Relaxed structures: amorphous Ti77Ta23 oxide

A learned potential made each cell by melting and quenching, and DFT then relaxed it at 0 K.

A cell of the glass, with its volume free (O65Ta6Ti25), relaxed in r2SCAN+rVV10:
96
Lattice="10.3267 0 0 0 10.3267 0 0 0 10.3267" pbc="T T T"
O 9.872 0.279 0.051
Ti 5.855 3.518 0.222
O 2.633 4.814 0.318
Ti 8.998 3.635 0.614
O 4.205 9.816 0.672
O 0.893 7.476 0.818
O 3.583 7.125 0.906
O 6.252 7.953 0.886
O 9.853 5.23 0.95
O 5.259 5.08 1.149
Ti 0.633 1.281 1.186
O 1.45 9.833 1.347
Ti 6.93 6.253 1.538
O 2.304 2.32 1.58
O 7.438 4.212 1.73
Ti 3.526 5.465 1.748
O 9.671 2.53 1.91
Ta 4.71 8.593 2.027
O 5.339 2.48 2.131
Ta 0.127 6.54 2.264
O 8.443 6.825 2.404
O 1.728 5.706 2.837
Ti 3.643 2.177 2.895
O 5.584 6.92 2.958
O 0.429 0.806 3.143
O 7.77 1.53 3.079
O 3.503 4.096 3.053
O 3.126 8.314 3.123
O 5.613 9.84 3.071
O 3.185 0.494 3.256
Ti 6.751 3.062 3.267
O 0.222 8.23 3.312
Ta 1.707 9.574 3.349
O 8.081 9.208 3.615
Ti 9.552 2.105 3.848
O 0.556 3.388 4.103
Ti 6.914 0.122 4.201
O 8.352 3.649 4.345
Ti 2.041 4.367 4.287
O 5.838 4.389 4.311
O 9.885 6.029 4.383
Ti 8.853 7.818 4.43
O 2.86 2.481 4.722
Ti 5.611 6.099 4.683
O 3.748 6.17 4.731
O 6.033 1.897 4.803
O 7.528 6.588 5.015
O 8.87 1.006 5.303
O 1.458 9.777 5.271
Ti 8.757 5.051 5.499
O 6.335 9.518 5.736
O 9.349 8.706 5.933
O 2.242 4.652 6.063
Ti 6.037 2.909 6.369
Ti 3.155 6.321 6.479
O 1.593 7.288 6.532
O 3.765 8.369 6.538
Ta 2.679 2.259 6.601
O 7.126 4.418 6.627
O 5.417 6.475 6.585
O 0.721 1.801 6.7
O 9.931 4.251 6.665
Ti 2.027 9.015 6.814
Ta 9.493 0.039 6.853
O 4.358 3.186 6.868
Ti 5.497 8.689 7.073
O 3.063 0.57 7.245
O 8.531 6.279 7.605
O 6.45 1.773 7.691
Ti 6.693 5.783 7.933
O 0.584 9.645 7.987
O 8.052 9.815 7.969
Ta 0.046 3.12 8.087
O 9.104 1.678 8.15
O 2.039 3.29 8.237
O 3.515 6.151 8.35
O 6.434 7.689 8.4
O 5.101 9.874 8.396
O 0.848 6.1 8.919
Ti 7.475 1.062 8.982
O 5.996 4.525 9.028
O 9.044 4.23 9.088
Ti 9.396 6.156 9.191
O 2.456 8.617 9.176
Ti 3.559 10.14 9.351
O 2.195 1.035 9.73
Ti 2.473 6.622 9.662
O 9.281 8.127 9.705
Ti 7.413 8.486 9.756
O 4.361 2.591 9.957
Ti 0.557 9.145 10.036
O 0.427 2.818 10.108
Ti 2.58 2.856 10.052
O 7.623 6.272 10.116
O 7.454 2.517 10.241
O 7.089 10.158 10.292

A cell of the glass, with its volume free (O70Ta8Ti25), relaxed in r2SCAN+rVV10:
103
Lattice="10.6876 0 0 0 10.6876 0 0 0 10.6876" pbc="T T T"
O 0.844 7.882 0.105
Ta 6.944 5.153 0.191
Ti 3.99 1.426 0.397
Ti 5.767 9.824 0.517
Ti 8.706 9.807 0.532
O 4.987 5.654 0.705
O 3.126 7.124 0.657
O 2.261 2.321 0.785
O 10.308 2.028 1.04
O 6.752 3.516 1.083
O 1.701 5.159 1.519
O 7.236 9.14 1.515
O 4.893 0.308 1.637
Ti 1.291 7.022 1.635
O 7.468 6.176 1.675
O 10.253 6.386 1.939
O 5.118 8.355 1.926
O 4.38 2.743 1.971
Ta 2.634 3.664 2.129
Ti 4.297 6.745 2.163
O 9.411 10.47 2.317
Ta 9.326 2.251 2.604
Ti 6.069 2.99 2.758
O 9.073 4.079 2.79
Ti 8.864 6.011 2.86
O 7.512 1.721 2.954
O 2.693 7.349 3.093
O 0.557 8.384 3.062
O 2.816 10.274 3.095
O 3.784 4.976 3.191
Ti 6.565 8.441 3.32
O 1.754 2.749 3.394
O 8.433 7.994 3.384
O 6.19 10.177 3.64
Ti 9.73 9.387 3.712
O 5.421 6.878 3.823
Ti 4.422 0.105 3.917
O 6.352 4.41 3.869
O 10.172 1.804 4.155
O 5.379 1.855 4.178
Ta 2.143 8.883 4.209
O 0.666 10.241 4.705
O 8.779 5.817 4.8
Ti 1.19 1.637 4.912
Ta 4.554 5.418 4.939
O 4.037 9.119 4.918
O 8.491 10.382 4.864
Ti 7.08 1.034 4.998
O 3.056 1.076 5.143
O 7.685 2.772 5.449
Ti 7.579 4.541 5.416
O 6.659 8.601 5.506
O 4.316 3.677 5.644
O 9.694 8.395 5.713
O 5.417 0.327 5.828
O 1.25 3.246 5.753
O 0.542 6.058 5.908
O 3.256 6.272 5.926
O 1.735 8.497 6.108
Ti 4.306 1.945 6.212
O 6.102 5.492 6.172
Ti 9.646 6.65 6.473
Ti 5.131 9.09 6.609
Ta 8.099 9.43 6.627
O 0.825 1.019 6.724
O 7.685 0.697 6.822
Ti 0.517 9.874 6.772
O 8.316 5.136 7.165
Ti 1.788 6.54 7.2
O 8.042 7.543 7.479
Ta 1.187 3.099 7.624
O 5.222 7.486 7.556
O 3.824 10.081 7.59
O 5.629 2.144 7.658
O 3.197 2.596 7.674
O 10.038 3.43 7.803
Ti 6.693 6.363 7.847
O 9.624 9.764 7.816
O 6.533 9.666 7.893
O 1.67 4.899 8.02
O 0.057 7.226 8.019
O 1.295 9.654 8.475
Ti 6.704 0.844 8.579
Ti 4.673 3.587 8.573
Ti 8.464 3.774 8.632
O 4.133 5.343 8.689
O 2.808 7.611 8.698
O 6.522 4.431 8.833
O 7.915 2.113 9.065
Ti 3.057 9.553 9.072
O 0.96 1.94 9.181
Ti 10.552 8.553 9.441
O 6.355 6.756 9.699
O 5.14 0.601 9.846
Ta 4.294 6.869 9.799
O 4.655 8.811 10.025
O 8.683 4.793 10.128
O 4.408 3.041 10.164
O 8.94 8.304 10.239
O 7.384 10.624 10.285
O 2.636 0.11 10.505
O 10.42 10.315 10.484
Ti 0.906 1.103 10.672

A cell of the glass, with its volume free (O70Ta8Ti25), relaxed in r2SCAN+rVV10:
103
Lattice="10.6826 0 0 0 10.6826 0 0 0 10.6826" pbc="T T T"
O 5.53 2.293 0.051
O 5.473 4.982 0.118
O 0.508 4.151 0.492
O 1.331 1.691 0.699
O 1.785 6.521 0.843
Ti 9.088 3.819 0.877
O 5.874 8.597 0.936
O 3.546 3.408 1.025
O 8.139 7.23 0.968
O 7.605 0.739 1.081
O 0.494 10.118 1.052
Ti 0.795 8.288 1.224
O 3.29 10.67 1.435
Ti 1.807 3.353 1.554
O 9.634 2.289 1.651
O 7.346 3.395 1.722
Ti 5.527 3.211 1.893
O 4.562 6.802 1.886
O 9.262 5.127 2.159
Ti 0.205 0.858 2.261
Ti 2.902 6.58 2.402
O 10.322 7.767 2.488
O 2.326 8.351 2.5
O 1.93 4.862 2.742
Ti 5.978 8.289 2.73
Ti 7.915 1.626 2.774
Ta 8.667 6.76 2.88
O 5.838 1.777 2.958
O 6.753 6.406 2.991
O 1.192 2.356 3.099
Ti 3.247 10.042 3.105
O 9.384 0.352 3.174
O 5.009 4.368 3.175
O 7.758 8.732 3.193
O 5.072 9.797 3.295
O 1.387 0.002 3.606
O 8.544 2.86 4.064
O 3.58 0.998 4.181
O 3.273 6.214 4.223
O 7.303 0.481 4.391
Ti 5.337 5.67 4.371
O 10.629 4.613 4.511
Ti 8.517 9.738 4.533
O 5.306 7.6 4.554
Ti 1.804 1.592 4.746
Ta 1.741 5.069 4.739
O 8.773 6.875 4.815
Ta 5.435 1.052 4.896
O 3.068 8.96 4.941
O 10.276 9.349 4.955
O 2.579 3.319 5.061
Ti 9.525 3.412 5.41
O 6.917 5.367 5.389
O 0.951 6.939 5.385
O 6.155 2.603 5.531
Ta 1.263 8.996 5.622
O 0.098 2.091 5.684
O 4.672 4.724 5.998
O 5.42 10.201 6.03
O 1.703 0.183 6.206
Ta 4.664 8.42 6.217
O 7.953 9.102 6.194
Ti 7.834 6.879 6.462
O 4.126 1.72 6.616
Ti 6.46 4.075 6.687
O 2.019 5.035 6.674
O 8.227 3.091 6.849
O 10.103 4.825 7.043
O 6.175 7.579 6.976
Ta 3.366 3.682 7.13
Ti 0.318 6.438 7.128
O 3.479 7.189 7.079
O 9.512 0.305 7.389
O 1.068 8.463 7.411
O 2.016 2.348 7.501
Ti 0.269 1.435 7.623
O 9.33 7.169 7.578
Ti 3.088 0.66 7.695
O 7.527 5.244 7.751
O 3.59 9.503 7.755
Ti 8.138 10.014 7.898
O 5.25 3.544 8.147
Ti 8.935 4.024 8.362
O 10.286 2.737 8.593
Ti 2.683 7.969 8.56
O 7.009 0.533 8.723
O 1.361 6.376 8.734
O 1.253 0.345 8.781
O 3.035 4.187 8.997
O 8.624 9.082 9.338
O 6.848 7.049 9.411
O 3.584 0.986 9.459
O 4.035 7.229 9.661
O 8.153 3.077 9.944
Ti 4.53 3.701 9.913
O 9.385 5.349 9.877
Ti 8.607 7.346 9.94
Ti 7.122 1.516 10.248
O 2.166 8.962 10.187
Ti 0.577 5.838 10.298
Ta 2.198 0.182 10.517
O 10.482 7.528 10.508
Ta 5.51 6.953 10.681
